Relaxed crystal structures

Ni9O10 (P-1), relaxed in r2SCAN+U:
{"group": "P-1", "cell": {"a": 5.077, "b": 5.84, "c": 6.623, "alpha": 102.74, "beta": 81.8, "gamma": 73.1}, "sites": [["Ni", "2i", 0.2026, 0.0959, 0.6063], ["Ni", "2i", 0.4037, 0.1964, 0.1946], ["Ni", "2i", 0.6098, 0.295, 0.7991], ["Ni", "2i", 0.802, 0.3933, 0.3921], ["Ni", "1c", 0, 0.5, 0], ["O", "2i", 0.1192, 0.0382, 0.3111], ["O", "2i", 0.3313, 0.1656, 0.8918], ["O", "2i", 0.4974, 0.254, 0.4945], ["O", "2i", 0.6731, 0.3865, 0.1133], ["O", "2i", 0.8898, 0.4416, 0.7016]]}

Ni(ClO2)Cl2 (Pc), relaxed in r2SCAN+U:
{"group": "Pc", "cell": {"a": 11.003, "b": 6.956, "c": 6.155, "beta": 90.21}, "sites": [["Ni", "2a", 0.0001, 0.1249, 0.0001], ["Ni", "2a", 0, 0.3753, 0.5], ["Cl", "2a", 0.12, 0.125, 0.6681], ["Cl", "2a", 0.1199, 0.3752, 0.168], ["Cl", "2a", 0.4991, 0.0984, 0.1091], ["Cl", "2a", 0.5007, 0.3528, 0.5979], ["Cl", "2a", 0.8803, 0.1248, 0.332], ["Cl", "2a", 0.8801, 0.375, 0.832], ["O", "2a", 0.385, 0.1269, 0.9852], ["O", "2a", 0.3869, 0.3746, 0.4719], ["O", "2a", 0.6133, 0.1251, 0.9868], ["O", "2a", 0.6146, 0.3687, 0.4726]]}

Ni(ClO2)2Cl2 (C2/m), relaxed in r2SCAN+U:
{"group": "C2/m", "cell": {"a": 15.864, "b": 3.422, "c": 6.572, "beta": 103.83}, "sites": [["Ni", "2a", 0, 0, 0], ["Cl", "4i", 0.9532, 0.5, 0.7495], ["Cl", "4i", 0.1356, 0, 0.7133], ["O", "4i", 0.1281, 0, 0.9376], ["O", "4i", 0.2254, 0, 0.6908]]}

Ni9O10 (P4/m), relaxed in r2SCAN+U:
{"group": "P4/m", "cell": {"a": 6.559, "c": 4.151}, "sites": [["Ni", "4j", 0.3896, 0.1973, 0], ["Ni", "4k", 0.2932, 0.904, 0.5], ["Ni", "1d", 0.5, 0.5, 0.5], ["O", "4j", 0.3207, 0.8918, 0], ["O", "1c", 0.5, 0.5, 0], ["O", "1b", 0, 0, 0.5], ["O", "4k", 0.3981, 0.1991, 0.5]]}

Ni9O10 (P-1), relaxed in r2SCAN+U:
{"group": "P-1", "cell": {"a": 5.082, "b": 5.083, "c": 7.745, "alpha": 71.45, "beta": 109.07, "gamma": 99.41}, "sites": [["Ni", "2i", 0.5048, 0.7119, 0.0977], ["Ni", "2i", -0.0025, 0.3951, 0.1921], ["Ni", "2i", 0.4896, 0.1017, 0.2966], ["Ni", "2i", -0.0024, 0.802, 0.3935], ["Ni", "1h", 0.5, 0.5, 0.5], ["O", "2i", 0.2694, 0.3821, 0.0497], ["O", "2i", 0.7312, 0.0455, 0.158], ["O", "2i", 0.2749, 0.7209, 0.2739], ["O", "2i", 0.7443, 0.4494, 0.3559], ["O", "2i", 0.2491, 0.1532, 0.4481]]}

Ni9O10 (Pmmm), relaxed in r2SCAN+U:
{"group": "Pmmm", "cell": {"a": 14.779, "b": 2.91, "c": 4.149}, "sites": [["Ni", "2l", 0.0917, 0.5, 0.5], ["Ni", "2i", 0.1976, 0, 0], ["Ni", "2l", 0.2966, 0.5, 0.5], ["Ni", "2i", 0.3992, 0, 0], ["Ni", "1h", 0.5, 0.5, 0.5], ["O", "1c", 0, 0, 0.5], ["O", "2k", 0.113, 0.5, 0], ["O", "2j", 0.1989, 0, 0.5], ["O", "2k", 0.2965, 0.5, 0], ["O", "2j", 0.3993, 0, 0.5], ["O", "1f", 0.5, 0.5, 0]]}

Ni(ClO2)(SeO4) (P-1), relaxed in r2SCAN+U:
{"group": "P-1", "cell": {"a": 6.451, "b": 6.436, "c": 6.325, "alpha": 87.51, "beta": 78.3, "gamma": 89.62}, "sites": [["Ni", "2i", 0.7258, 0.7455, 0.1276], ["Se", "2i", 0.2477, 0.7448, 0.0037], ["O", "2i", 0.0238, 0.8077, 0.1665], ["O", "2i", 0.6596, 0.0516, 0.1556], ["O", "2i", 0.4165, 0.6801, 0.1579], ["O", "2i", 0.7883, 0.4417, 0.1534], ["O", "2i", 0.6374, 0.7366, 0.4777], ["Cl", "2i", 0.7527, 0.8663, 0.6045], ["O", "2i", 0.8241, 0.7491, 0.7853]]}

Ni9O10 (C2/m), relaxed in PBE+U:
{"group": "C2/m", "cell": {"a": 9.966, "b": 2.971, "c": 13.068, "beta": 101.45}, "sites": [["Ni", "4i", 0.3167, 0, 0.0964], ["Ni", "4i", 0.6063, 0, 0.1941], ["Ni", "4i", 0.9014, 0, 0.2996], ["Ni", "4i", 0.2, 0, 0.3994], ["Ni", "2d", 0, 0.5, 0.5], ["O", "4i", 0.6859, 0, 0.0627], ["O", "4i", 0.9504, 0, 0.1531], ["O", "4i", 0.25, 0, 0.2515], ["O", "4i", 0.5515, 0, 0.3471], ["O", "4i", 0.851, 0, 0.4511]]}

Ni3O4 (Fd-3m), relaxed in r2SCAN+U:
{"group": "Fd-3m", "origin": 2, "cell": {"a": 8.172}, "sites": [["Ni", "8a", 0.125, 0.125, 0.125], ["Ni", "16d", 0.5, 0.5, 0.5], ["O", "32e", 0.2571, 0.2571, 0.2571]]}
